Relaxed structures: amorphous Ge0.5Nb0.5O1.93N0.21 on 4H-SiC

The learned potential PET-MAD made the insulator by melting and quenching. DFT then relaxed each cell, the stacks only partly.

A cell of the glass alone (Ge17N7Nb17O66), relaxed in r2SCAN:
107
Lattice="12.8727 0.4296 0.1133 0.4296 11.8257 -0.4118 0.1133 -0.4118 12.6498" pbc="T T T"
O 1.121 5.915 0.011
Nb 7.524 6.843 0.068
O 3.656 10.49 0.137
O 10.274 1.615 0.218
Nb 4.47 8.781 0.301
Nb 10.084 9.511 0.282
O 3.292 7.404 0.44
O 9.398 6.335 0.683
Ge 12.773 7.358 0.766
Ge 2.596 11.719 0.832
O 9.084 10.998 0.935
O 13.178 8.984 1.112
O 3.894 4.886 1.283
O 1.028 11.063 1.259
Nb 8.854 1.035 1.443
O 6.966 6.64 1.834
O 11.957 6.413 1.988
O 5.017 8.975 2.033
N 10.281 8.69 2.088
Ge 10.248 6.822 2.161
Ge 0.834 9.639 2.25
O 2.895 0.708 2.583
O 2.451 9.049 2.64
O 10.345 0.875 2.712
O 8.053 1.667 2.955
Ge 3.739 5.361 2.961
O 2.069 5.345 3.524
O 9.579 6.062 3.535
Ge 6.531 6.447 3.546
N 4.678 6.782 3.613
Ge 10.726 9.545 3.652
N 12.475 10.111 3.684
O 4.09 3.818 3.849
Nb 3.908 8.65 3.752
O 6.473 4.754 4.024
O 9.722 10.919 3.991
O 1.592 11.437 4.024
Ge 2.177 1.05 4.19
Nb 9.511 1.031 4.432
N 1.271 2.535 4.473
Ge 2.324 3.899 4.604
O 7.51 7.395 4.569
O 4.898 9.97 4.611
O 10.428 8.356 4.92
Ge 12.913 11.455 4.857
O 9.708 2.859 5.229
O 2.688 8.517 5.227
O 3.567 0.841 5.273
O 11.193 0.76 5.415
Nb 9.361 6.847 5.352
Nb 5.335 4.292 5.522
O 7.927 0.86 5.673
Ge 4.589 11.312 5.767
N 3.234 4.59 6.088
O 8.118 5.093 6.093
O 10.504 5.673 6.17
O 0.534 10.367 6.287
N 5.872 2.801 6.448
Ge 2.072 9.563 6.51
O 5.691 5.769 6.648
Nb 9.52 3.888 6.764
O 3.382 10.673 6.885
O 5.58 -0.04 7.021
O 8.495 7.483 7.038
Nb 6.934 1.385 7.119
O 8.458 2.563 7.616
O 0.668 5.093 7.636
Nb 7.31 6.202 7.645
Nb 2.534 5.107 7.742
O 11.158 3.7 7.812
O 1.694 8.575 7.878
O 8.58 5.038 8.559
N 3.453 6.632 8.588
Ge 12.253 4.707 8.681
O 6.305 7.562 8.669
O 2.887 3.622 8.819
O 7.048 0.908 9.217
O 6.26 5.171 9.369
O 11.42 5.964 9.566
O 0.241 3.294 9.734
Nb 4.942 6.744 9.706
Nb 2.359 8.383 9.66
O 2.039 1.113 9.876
Ge 1.885 2.832 10.042
Ge 7.747 4.7 10.215
O 2.17 10.199 10.216
O 9.791 0.336 10.322
O 1.243 7.407 10.519
Nb 8.187 1.275 10.6
O 8.414 3.124 10.56
O 4.137 8.219 10.645
O 8.761 6.045 10.864
Ge 1.325 -0.002 11.023
O 12.472 0.578 10.965
O 4.247 5.48 11.092
Nb 10.668 5.895 11.313
Ge 10.967 0.104 11.641
O 2.495 3.432 11.558
O 11.183 4.364 11.82
O 11.254 10.268 11.801
O 6.959 4.909 11.95
O 6.217 7.645 12.174
O 8.854 8.189 12.197
O 11.569 7.378 12.26
O 7.751 0.866 12.364
Nb 3.064 5.042 12.413
O 1.918 0.553 12.566

A cell of the glass alone (Ge17N7Nb17O66), relaxed in r2SCAN:
107
Lattice="12.7557 -0.0432 -0.1242 -0.0432 12.5487 -0.2172 -0.1242 -0.2172 12.5284" pbc="T T T"
O 3.944 8.045 -0.114
O 9.277 12.035 -0.085
O 6.918 11.598 0.434
N 11.428 1.576 0.546
N 2.762 5.691 0.541
O 1.419 0.646 0.625
Ge 2.5 3.9 0.691
O 1.806 8.667 1.111
O 0.895 3.457 1.206
Ge 0.294 1.806 1.362
Nb 8.454 11.553 1.718
O 3.656 3.293 1.864
Nb 2.578 7.162 1.967
O 8.328 9.775 2.068
O 11.604 9.451 2.232
O 10.189 11.881 2.415
O 0.442 1.37 3.04
O 4.067 7.743 3.023
N 1.466 6.293 3.085
O 7.357 12.36 3.08
O 7.379 2.583 3.469
Nb 11.259 10.57 3.458
Ge 3.8 3.212 3.599
O 8.964 7.443 3.726
O 4.788 1.773 3.813
O 6.289 9.311 3.797
O 12.44 3.857 3.918
O 11.544 6.412 3.881
Nb 8.178 9.103 3.989
O 0.108 11.514 4.134
Ge 0.282 5.558 4.194
O 4.552 4.608 4.31
Nb 6.288 0.839 4.44
Ge 0.647 2.483 4.357
O 9.112 4.79 4.422
Ge 4.992 8.314 4.369
O 9.422 10.38 4.388
O 2.315 2.992 4.485
Ge 9.984 6.273 4.574
Nb 8.117 3.239 4.936
O 11.626 9.267 5.069
O 5.721 6.946 5.207
O 5.27 12.083 5.224
O 9.773 2.3 5.34
O 4.107 9.295 5.517
O 2.453 12.128 5.544
Ge 0.726 12.37 5.525
N 0.121 1.519 5.828
O 7.222 1.599 5.804
O 6.746 4.266 5.901
O 0.752 5.563 5.895
O 7.961 8.837 5.947
Nb 5.214 5.324 6.022
O 1.36 9.016 6.109
O 10.024 6.777 6.262
O 3.235 6.826 6.377
Ge 3.966 12.406 6.36
Nb 11.078 1.95 6.637
Ge 2.947 8.561 6.598
Nb 12.406 9.591 6.667
O 4.271 1.56 6.824
N 3.52 4.329 6.862
Ge 2.159 5.484 6.901
O 0.048 11.475 6.914
Nb 9.301 8.304 7.122
O 11.293 3.439 7.435
O 10.576 9.596 7.477
O 10.144 0.741 7.799
Ge 3.786 2.875 7.858
O 5.705 5.782 7.882
O 4.095 11.547 7.877
O 3.187 8.996 8.261
O 0.026 8.47 8.353
O 1.445 5.771 8.471
N 8.547 7.808 8.739
O 5.244 3.24 8.808
O 7.589 1.665 8.87
O 2.5 2.348 8.926
O 5.747 8.902 8.984
Ge 9.103 0.837 9.201
Nb 4.375 10.209 9.244
Nb 0.519 7.077 9.476
Nb 5.618 5.126 9.668
O 8.762 11.847 9.78
Nb 7.201 8.154 9.93
O 11.869 6.338 10.008
O 5.82 11.267 10.1
Nb 6.304 2.049 10.268
N 3.966 5.556 10.256
O 2.028 0.128 10.535
O 4.581 1.261 10.519
O 10.023 1.646 10.471
Ge 2.882 1.661 10.502
O 6.683 6.478 10.58
O 3.491 9.898 10.827
O 6.507 3.758 10.899
O 12.035 11.98 10.908
O 1.805 7.526 10.964
O 7.729 9.517 11.084
Nb 7.343 11.46 11.181
O 7.162 0.919 11.448
Ge 3.215 6.365 11.609
Ge 0.96 11.953 11.555
O 2.61 2.923 11.657
Nb 10.57 0.367 11.792
O 1.164 10.256 11.84
Ge 2.382 8.978 12.026

A cell of the glass alone (Ge17N7Nb17O66), relaxed in r2SCAN:
107
Lattice="12.4832 0.1746 -0.1469 0.1746 11.9498 -0.0158 -0.1469 -0.0158 12.5112" pbc="T T T"
O 12.247 4.916 0.135
O 7.709 6.012 0.189
O 1.86 10.739 0.339
Ge 2.764 7.379 0.537
O 11.153 10.046 0.587
Ge 11.327 3.56 0.711
Nb 7.616 4.365 0.814
N 3.223 5.666 0.786
O 8.201 8.736 0.774
Ge 9.35 1.613 1.046
O 2.026 3.081 0.987
N 9.568 3.418 1.094
O 10.242 6.957 1.145
O 5.737 4.135 1.165
O 10.773 0.854 1.76
O 7.808 1.211 1.821
Ge 4.457 5.036 1.932
O 2.112 8.242 1.888
Ge 10.977 11.068 2.002
O 12.282 3.22 2.27
Ge 8.371 9.244 2.425
N 9.353 10.738 2.673
Nb 1.574 2.773 2.822
O 7.769 4.819 2.76
O 3.531 3.786 2.913
Ge 10.395 7.025 2.852
O 12.405 10.666 2.95
N 4.95 6.29 3.112
O 6.952 10.1 3.078
Nb 0.855 8.822 3.222
Nb 7.694 11.907 3.213
O 11.922 7.755 3.294
O 8.945 7.901 3.417
O 1.936 1.002 3.463
O 10.243 5.481 3.636
O 5.803 0.617 3.952
Nb 8.514 5.092 4.42
O 8.427 0.673 4.633
O 1.838 3.496 4.57
O 5.451 3.429 4.743
Ge 3.641 3.758 4.74
O 1.731 8.848 4.695
Nb 5.151 6.469 4.884
Ge 2.436 0.659 5.12
O 8.657 3.394 5.059
Ge 5.561 1.76 5.222
O 6.9 5.907 5.201
O 3.399 11.084 5.267
O 4.904 8.313 5.431
O 3.722 1.883 5.501
O 3.808 5.284 5.594
O 9.276 6.604 5.775
O 10.766 1.321 6.143
Nb 9.069 1.722 6.199
Nb 4.422 9.879 6.338
O 1.271 0.804 6.363
O 6.522 1.522 6.65
O 5.91 10.875 6.696
Nb 9.175 7.537 7.299
O 9.993 9.239 7.443
N 8.805 12.016 7.389
O 9.189 3.074 7.598
O 11.954 11.214 7.612
O 12.17 2.899 7.707
O 7.419 7.91 7.805
Nb 0.135 0.871 7.899
O 3.78 9.454 7.963
Nb 6.754 0.091 8.094
Nb 10.227 11.026 8.241
O 9.811 6.334 8.527
Ge 10.626 2.918 8.569
O 4.912 0.373 9.028
O 7.18 10.372 8.999
N 10.697 1.199 9.198
O 1.075 0.634 9.384
O 7.38 1.321 9.436
Ge 6.904 8.66 9.354
O 5.323 7.912 9.474
O 12.196 6.58 9.638
O 2.216 7.726 9.61
O 10.861 4.046 9.848
Ge 10.68 5.766 9.949
Nb 3.751 8.786 10.046
O 10.075 10.557 10.048
O 2.826 10.499 10.175
Ge 0.74 7.57 10.528
O 7.872 8.077 10.633
Nb 4.691 11.865 10.74
O 1.862 4.142 10.76
O 0.287 9.257 10.785
O 5.175 10.083 10.839
Ge 10.722 1.153 11.012
Ge 7.452 1.546 11.163
O 9.612 5.832 11.273
O 10.485 8.315 11.293
Ge 11.194 9.965 11.35
Nb 1.615 11.464 11.306
O 12.002 11.714 11.311
O 2.944 0.711 11.532
O 5.982 0.683 11.664
N 9.065 0.949 11.831
O 7.28 3.169 11.781
O 3.542 8.276 11.897
O 11.635 2.298 12.018
O 1.172 6.81 12.075
Nb 8.999 7.489 12.12
Nb 1.526 4.594 12.367

A cell of the glass alone (Ge17N7Nb17O66), relaxed in r2SCAN:
107
Lattice="12.0628 -0.0453 -0.1369 -0.0453 12.1273 0.0499 -0.1369 0.0499 11.7228" pbc="T T T"
N 7.825 5.393 0.256
Nb 5.364 0.926 0.475
O 5.237 4.591 0.542
O 6.773 9.745 0.525
O 1.707 0.254 0.554
O 7.21 0.444 0.722
Ge 4.11 5.916 0.996
O 11.615 10.661 1.09
Ge 0.031 0.27 1.17
O 4.92 11.523 1.343
Nb 0.689 4.808 1.37
O 2.565 5.273 1.406
Ge 10.068 9.947 1.378
O 10.293 4.505 1.469
O 0.052 6.651 1.597
O 9.647 1.561 1.671
O 5.257 2.056 1.938
Nb 6.964 11.074 2.001
Nb 6.86 5.294 2.123
O 5.319 6.527 2.119
O 0.694 3.171 2.238
O 7.507 3.481 2.187
O 8.847 10.87 2.212
O 10.504 8.603 2.458
Nb 9.442 2.974 2.585
O 0.118 0.559 2.881
O 6.705 9.39 3.08
O 8.005 6.239 3.19
Nb 11.582 7.239 3.154
N 6.367 0.028 3.565
Ge 0.343 2.128 3.63
Nb 6.383 1.996 3.657
O 5.842 4.501 3.734
O 0.681 5.515 3.693
N 10.839 2.737 4.107
N 8.236 2.255 4.206
O 3.546 6.233 4.245
O 10.377 6.385 4.295
O 1.925 2.083 4.367
O 0.718 8.033 4.587
Ge 5.156 5.707 4.812
Ge 8.71 6.655 4.795
Nb 6.595 9.053 4.856
Nb 1.911 5.878 5.038
O 4.827 9.938 5.001
O 5.984 7.177 5.135
O 5.451 1.783 5.21
O 8.422 8.288 5.192
Ge 9.63 2.072 5.328
Nb 5.359 11.706 5.424
O 3.403 12.01 5.472
O 7.088 10.622 5.719
Ge 2.27 1.091 5.77
O 2.31 4.352 5.863
O 8.221 5.413 5.891
O 10.019 0.545 6.072
O 4.869 4.852 6.309
O 0.686 0.763 6.366
O 11.73 10.415 6.401
Nb 0.452 8.852 6.509
O 1.742 6.867 6.715
O 9.46 3.028 6.766
O 2.94 2.073 7.066
O 11.305 7.809 7.185
Nb 3.758 3.713 7.312
Ge 8.975 4.596 7.272
Nb 11.315 0.158 7.408
O 5.572 11.902 7.37
O 1.668 9.246 7.928
N 10.252 5.454 8.128
O 5.176 2.908 8.244
O 7.631 4.266 8.375
Ge 2.154 6.44 8.398
O 11.07 1.665 8.527
O 2.788 4.777 8.51
O 10.123 11.168 8.514
O 7.564 1.271 8.689
O 3.57 7.41 8.678
Ge 6.612 11.905 8.737
Ge 6.808 2.829 8.85
O 9.32 8.1 8.964
O 0.774 11.817 8.977
Nb 10.87 6.838 9.08
O 7.61 10.509 9.327
O 0.77 6.58 9.379
Ge 1.115 10.096 9.387
O 5.642 5.802 9.746
Nb 9.903 9.695 9.684
O 5.665 8.675 9.81
N 11.686 9.219 9.83
Ge 4.693 7.264 9.98
O 1.266 2.08 10.091
O 5.604 11.642 10.226
Nb 11.387 2.508 10.252
O 2.438 10.662 10.388
Nb 2.147 0.503 10.532
O 6.491 3.069 10.575
O 9.741 3.595 10.568
Ge 6.374 10.045 10.591
O 3.833 1.263 10.849
O 10.313 6.341 10.876
Ge 6.345 4.775 10.975
O 0.231 4.222 11.444
N 11.175 1.226 11.459
O 3.754 7.142 11.456
O 9.295 9.652 11.524
Ge 9.449 4.995 11.578

A cell of the glass alone (Ge17N7Nb17O66), relaxed in r2SCAN:
107
Lattice="12.1328 -0.0198 -0.1751 -0.0198 12.1039 -0.0252 -0.1751 -0.0252 12.2779" pbc="T T T"
O 9.646 0.41 -0.08
O 6.508 1.861 -0.08
O 6.89 4.655 -0.1
N 12.077 10.271 -0.054
O 4.771 0.013 -0.009
Nb 1.377 8.903 0.054
Ge 3.087 11.801 0.258
N 0.574 6.986 0.522
Nb 8.673 10.717 0.798
O 4.098 2.907 0.929
O 2.976 8.136 0.891
Nb 6.008 3.382 0.98
O 0.057 0.581 1.216
Ge 5.921 8.978 1.234
O 7.656 9.16 1.19
Nb 8.844 1.792 1.352
O 2.665 5.126 1.703
Ge 11.927 11.02 1.684
O 10.226 10.472 1.765
O 8.1 -0.004 1.892
Ge 2.804 3.415 2.013
Ge 1.228 6.136 2.033
O 5.467 10.473 2.002
O 2.916 11.82 2.01
O 1.157 2.834 2.118
O 7.379 2.73 2.159
O 5.337 7.623 2.212
O 0.866 9.516 2.16
N 10.299 2.397 2.302
O 5.526 4.455 2.546
O 12.077 5.131 2.512
Ge 3.614 7.878 2.5
Ge 4.107 10.941 2.99
Nb 11.745 3.299 3.091
N 2.069 7.184 3.314
O 3.325 2.843 3.629
N 3.404 9.403 3.612
O 0.004 11.507 3.569
Ge 1.622 8.951 3.693
O 4.832 0.07 4.072
Ge 6.005 4.259 4.194
O 7.702 4.574 4.396
O 10.712 4.231 4.543
O 0.12 2.115 4.682
Ge 0.64 0.474 4.795
Nb 4.01 1.588 4.815
O 2.375 0.544 4.918
O 5.618 2.694 4.873
O 5.173 5.495 5.131
O 0.78 9.31 5.142
Nb 9.219 4.734 5.487
O 2.461 4.932 6.051
N 9.29 6.456 6.092
O 10.461 9.334 6.209
O 0.059 11.797 6.286
Nb 3.921 5.689 6.526
O 3.937 1.806 6.789
Nb 0.098 9.944 6.812
O 3.694 7.548 6.928
Ge 10.067 7.771 6.91
O 8.938 3.604 6.994
O 11.799 7.495 7.318
O 9.389 1.008 7.382
O 1.729 9.482 7.726
O 6.447 2.582 7.902
O 4.599 4.606 7.975
Nb 8.288 2.417 8.324
Nb 4.485 2.737 8.277
O 0.077 4.639 8.336
Ge 2.744 8.177 8.26
O 11.581 10.702 8.349
Nb 10.852 0.478 8.457
O 9.333 8.198 8.469
O -0.003 1.86 8.583
Ge 0.213 6.354 8.716
O 1.914 6.74 8.832
O 2.615 3.078 9.082
O 9.549 11.265 9.51
Nb 0.862 3.37 9.583
O 8.352 3.944 9.592
O 3.81 8.537 9.569
O 7.371 1.081 9.702
O 9.747 1.679 9.697
O 6.729 8.778 9.655
O 4.781 1.708 9.833
O 11.234 6.633 9.877
O 5.128 11.034 9.85
Nb 8.46 8.222 10.107
Ge 5.173 9.351 10.246
O 11.745 -0.026 10.408
O 0.468 8.829 10.532
Nb 11.157 10.118 10.498
Ge 8.74 0.328 10.572
O 0.906 4.88 10.812
Nb 5.757 0.465 10.896
O 8.248 6.55 10.882
O 0.064 2.581 11.186
Nb 8.509 4.621 11.296
N 9.461 9.362 11.254
Ge 11.778 5.863 11.389
O 7.369 11.384 11.427
O 2.05 0.939 11.785
O 10.294 5.035 11.849
O 2.493 10.256 11.832
Ge 0.295 1.01 11.865
O 5.188 8.805 11.889
O 8.775 2.943 12.134

A periodic stack with two interfaces, and hydrogen caps where the channel is cut (C120Ge16H24N8Nb16O72Si120), relaxed in r2SCAN:
376
Lattice="9.2284 5.328 0 -9.2284 5.328 0 0 0 50.5174" pbc="T T T"
Si -1.508 2.697 -0.004
Si -6.189 5.337 0.013
Si -0.001 5.329 0.037
Si -1.519 7.972 0.004
Si 1.568 7.989 0.02
Si -0.002 0.031 0.115
Si 1.505 2.624 0.068
Si 3.048 5.321 0.083
C -4.64 4.384 0.523
C -3.115 7.124 0.53
C -3.042 1.761 0.573
C 3.079 1.781 0.636
C -1.581 4.48 0.601
C 4.633 4.454 0.584
C 0.016 7.103 0.618
C 3.081 7.093 0.649
C 1.533 9.765 0.648
C -0.02 1.786 0.711
C 1.519 4.412 0.664
C -1.519 9.741 0.655
Si -3.07 1.772 2.49
Si 3.081 1.779 2.518
Si -4.617 4.422 2.473
Si -1.551 4.448 2.499
Si 1.532 4.431 2.534
Si 4.623 4.438 2.498
Si -3.088 7.109 2.479
Si 0.004 7.104 2.516
Si 3.081 7.105 2.523
Si -1.536 9.762 2.529
Si 1.539 9.765 2.529
Si -0.005 1.78 2.554
C -1.538 0.888 3.142
C 1.538 0.888 3.142
C -6.152 3.552 3.142
C -3.076 3.552 3.142
C 0 3.552 3.142
C 3.076 3.552 3.142
C 6.152 3.552 3.142
C -4.614 6.216 3.142
C -1.538 6.216 3.142
C 1.538 6.216 3.142
C 4.614 6.216 3.142
C 0 8.88 3.142
Si -1.538 0.888 5.036
Si 1.538 0.888 5.036
Si -6.152 3.552 5.036
Si -3.076 3.552 5.036
Si 0 3.552 5.036
Si 3.076 3.552 5.036
Si 6.152 3.552 5.036
Si -4.614 6.216 5.036
Si -1.538 6.216 5.036
Si 1.538 6.216 5.036
Si 4.614 6.216 5.036
Si 0 8.88 5.036
C -3.076 1.776 5.666
C 0 1.776 5.666
C 3.076 1.776 5.666
C -7.69 4.44 5.666
C -4.614 4.44 5.666
C -1.538 4.44 5.666
C 1.538 4.44 5.666
C 4.614 4.44 5.666
C 7.69 4.44 5.666
C -3.076 7.104 5.666
C 0 7.104 5.666
C 3.076 7.104 5.666
Si -3.076 1.776 7.554
Si 0 1.776 7.554
Si 3.076 1.776 7.554
Si -7.69 4.44 7.554
Si -4.614 4.44 7.554
Si -1.538 4.44 7.554
Si 1.538 4.44 7.554
Si 4.614 4.44 7.554
Si 7.69 4.44 7.554
Si -3.076 7.104 7.554
Si 0 7.104 7.554
Si 3.076 7.104 7.554
C 0 0 8.178
C -4.614 2.664 8.178
C -1.538 2.664 8.178
C 1.538 2.664 8.178
C 4.614 2.664 8.178
C -6.152 5.328 8.178
C -3.076 5.328 8.178
C 0 5.328 8.178
C 3.076 5.328 8.178
C 6.152 5.328 8.178
C -1.538 7.992 8.178
C 1.538 7.992 8.178
Si 0 0 10.071
Si -4.614 2.664 10.071
Si -1.538 2.664 10.071
Si 1.538 2.664 10.071
Si 4.614 2.664 10.071
Si -6.152 5.328 10.071
Si -3.076 5.328 10.071
Si 0 5.328 10.071
Si 3.076 5.328 10.071
Si 6.152 5.328 10.071
Si -1.538 7.992 10.071
Si 1.538 7.992 10.071
C -3.076 1.776 10.702
C 0 1.776 10.702
C 3.076 1.776 10.702
C -7.69 4.44 10.702
C -4.614 4.44 10.702
C -1.538 4.44 10.702
C 1.538 4.44 10.702
C 4.614 4.44 10.702
C 7.69 4.44 10.702
C -3.076 7.104 10.702
C 0 7.104 10.702
C 3.076 7.104 10.702
H -3.076 1.776 11.772
H 0 1.776 11.772
H 3.076 1.776 11.772
H -7.69 4.44 11.772
H -4.614 4.44 11.772
H -1.538 4.44 11.772
H 1.538 4.44 11.772
H 4.614 4.44 11.772
H 7.69 4.44 11.772
H -3.076 7.104 11.772
H 0 7.104 11.772
H 3.076 7.104 11.772
H -3.076 1.776 15.632
H 0 1.776 15.632
H 3.076 1.776 15.632
H -7.69 4.44 15.632
H -4.614 4.44 15.632
H -1.538 4.44 15.632
H 1.538 4.44 15.632
H 4.614 4.44 15.632
H 7.69 4.44 15.632
H -3.076 7.104 15.632
H 0 7.104 15.632
H 3.076 7.104 15.632
C -3.076 1.776 16.702
C 0 1.776 16.702
C 3.076 1.776 16.702
C -7.69 4.44 16.702
C -4.614 4.44 16.702
C -1.538 4.44 16.702
C 1.538 4.44 16.702
C 4.614 4.44 16.702
C 7.69 4.44 16.702
C -3.076 7.104 16.702
C 0 7.104 16.702
C 3.076 7.104 16.702
Si 0 0 17.333
Si -4.614 2.664 17.333
Si -1.538 2.664 17.333
Si 1.538 2.664 17.333
Si 4.614 2.664 17.333
Si -6.152 5.328 17.333
Si -3.076 5.328 17.333
Si 0 5.328 17.333
Si 3.076 5.328 17.333
Si 6.152 5.328 17.333
Si -1.538 7.992 17.333
Si 1.538 7.992 17.333
C 0 0 19.227
C -4.614 2.664 19.227
C -1.538 2.664 19.227
C 1.538 2.664 19.227
C 4.614 2.664 19.227
C -6.152 5.328 19.227
C -3.076 5.328 19.227
C 0 5.328 19.227
C 3.076 5.328 19.227
C 6.152 5.328 19.227
C -1.538 7.992 19.227
C 1.538 7.992 19.227
Si -3.076 1.776 19.85
Si 0 1.776 19.85
Si 3.076 1.776 19.85
Si -7.69 4.44 19.85
Si -4.614 4.44 19.85
Si -1.538 4.44 19.85
Si 1.538 4.44 19.85
Si 4.614 4.44 19.85
Si 7.69 4.44 19.85
Si -3.076 7.104 19.85
Si 0 7.104 19.85
Si 3.076 7.104 19.85
C -3.076 1.776 21.738
C 0 1.776 21.738
C 3.076 1.776 21.738
C -7.69 4.44 21.738
C -4.614 4.44 21.738
C -1.538 4.44 21.738
C 1.538 4.44 21.738
C 4.614 4.44 21.738
C 7.69 4.44 21.738
C -3.076 7.104 21.738
C 0 7.104 21.738
C 3.076 7.104 21.738
Si -1.538 0.888 22.369
Si 1.538 0.888 22.369
Si -6.152 3.552 22.369
Si -3.076 3.552 22.369
Si 0 3.552 22.369
Si 3.076 3.552 22.369
Si 6.152 3.552 22.369
Si -4.614 6.216 22.369
Si -1.538 6.216 22.369
Si 1.538 6.216 22.369
Si 4.614 6.216 22.369
Si 0 8.88 22.369
C -1.538 0.888 24.262
C 1.538 0.888 24.262
C -6.152 3.552 24.262
C -3.076 3.552 24.262
C 0 3.552 24.262
C 3.076 3.552 24.262
C 6.152 3.552 24.262
C -4.614 6.216 24.262
C -1.538 6.216 24.262
C 1.538 6.216 24.262
C 4.614 6.216 24.262
C 0 8.88 24.262
Si -3.058 1.783 24.904
Si 0.008 1.781 24.891
Si 3.076 1.776 24.872
Si -4.609 4.435 24.866
Si -1.539 4.434 24.893
Si 1.544 4.436 24.93
Si 4.612 4.439 24.933
Si 7.685 4.44 24.887
Si -3.075 7.101 24.909
Si -0.011 7.109 24.878
Si 3.075 7.096 24.892
Si 1.531 9.77 24.881
C -4.603 4.419 26.73
C -6.138 7.089 26.727
C -3.025 1.804 26.803
C 0.037 1.793 26.764
C -1.534 4.443 26.788
C 7.676 4.451 26.756
C -3.069 7.089 26.818
C -0.029 7.126 26.752
C 3.071 7.096 26.773
C 1.52 9.773 26.772
C 1.544 4.434 26.882
C 4.612 4.438 26.878
Si -6.136 5.299 27.294
Si 1.519 7.993 27.332
Si -0.025 0.026 27.381
Si 1.588 2.611 27.444
Si -3.092 5.296 27.404
Si -0.026 5.368 27.358
Si 6.168 5.356 27.413
Si -4.62 7.945 27.437
Si -1.558 8.033 27.43
Si 4.619 7.981 27.353
Si -1.443 2.699 27.474
Si 3.078 5.358 27.546
O -6.064 5.284 28.924
O -0.195 0.138 28.982
O -3.138 5.138 29.022
O -0.172 5.506 29.006
O 1.378 7.926 28.953
O 4.602 7.911 28.972
O 1.806 2.421 29.107
O 6.232 5.532 29.067
O -4.767 7.729 29.053
O -1.66 8.137 29.06
N -1.167 2.716 29.254
N 3.087 5.549 29.292
Ge -1.55 0.948 29.966
Ge -0.451 4.158 30.211
Nb -6.069 6.727 30.162
Nb 1.226 6.793 30.46
Nb 4.606 6.834 30.568
Ge -3.36 4.899 30.725
Ge -1.483 8.725 30.701
Ge 2.838 4.414 30.754
O -2.857 1.656 31.103
N 1.067 4.803 31.106
O 8.053 5.03 31.21
O -1.737 4.708 31.319
O -4.358 6.214 31.296
O -0.195 7.657 31.285
O -4.441 3.635 31.398
O -6.888 5.394 31.374
N 2.722 7.538 31.389
O 3.204 2.849 31.506
O 4.168 5.271 31.576
O -2.884 8.285 31.614
Ge -6.165 3.897 31.927
Nb -4.094 7.777 32.97
O -6.323 4.037 33.681
O 5.103 4.016 33.932
O -5.513 6.744 33.855
O -2.819 7.258 34.228
Ge -6.657 5.602 34.39
O -0.828 9.468 34.999
Nb -2.636 8.989 35.277
N -7.737 6.024 35.639
O 5.973 5.257 36.046
Ge 0.175 10.335 36.218
O -2.436 8.544 37.133
O -0.96 0.576 37.224
O 0.71 9.092 37.467
Ge 6.818 4.976 37.695
O 5.554 5.598 38.714
Nb 0.255 8.918 39.263
O -1.331 9.717 39.316
O 2.613 4.555 39.413
O -5.291 5.842 39.512
O 1.247 2.014 39.631
O -0.249 4.392 39.769
Nb 4.039 5.775 39.836
O 0.068 7.165 39.91
O 3.329 7.554 39.858
Ge 1.305 3.682 40.161
Ge -6.876 6.153 40.282
O -2.527 6.043 40.432
N -7.59 4.466 40.459
Ge -0.829 5.817 40.608
Nb -4.3 5.882 41.202
Ge 2.951 8.662 41.178
O 4.52 5.47 41.44
O -6.015 6.802 41.683
O 1.478 3.843 41.904
N -4.783 4.134 41.86
O -0.448 5.678 42.311
O 2.242 7.66 42.441
O -3.807 6.192 43.053
Nb 0.847 4.794 43.396
Nb -4.185 4.535 43.916
O 2.739 5.334 43.907
O -2.701 3.497 43.975
O -1.267 1.028 44.288
O 0.04 3.515 44.338
Nb 2.452 7.123 44.258
O -5.653 3.488 44.458
O 0.72 6.725 44.503
Nb -1.588 2.406 45.218
O -3.943 5.503 45.721
O -3.207 1.965 46.296
O -1.988 9.384 46.289
O -1.179 4.231 46.474
O 2.905 7.122 46.481
O -0.082 1.829 46.701
O -6.265 6.65 46.686
O 1.817 3.964 46.931
O 4.507 5.014 46.875
N 0.92 9.726 46.893
O -5.405 3.962 47.192
Ge 4.651 6.741 47.203
Nb -4.722 5.66 47.368
Ge 2.201 8.554 47.37
Nb 1.328 0.864 47.525
Nb -0.027 3.794 47.733
Ge 3.33 4.09 47.803
Nb -1.31 9.578 47.826
O 4.303 2.799 48.721
O 6.485 5.183 48.842
O -3.409 5.465 48.787
O 4.655 7.5 48.809
O 1.407 2.499 48.946
O -1.308 2.862 48.91
O 0.027 5.275 48.919
O -6.351 5.487 48.905
O 1.666 7.946 48.91
O -1.442 7.995 48.86
O -0.012 0.161 48.994
O 2.959 5.315 48.989
Si 4.549 2.706 50.421
Si -3.14 5.343 50.428
Si 4.625 7.874 50.423
Si 6.221 5.308 50.472
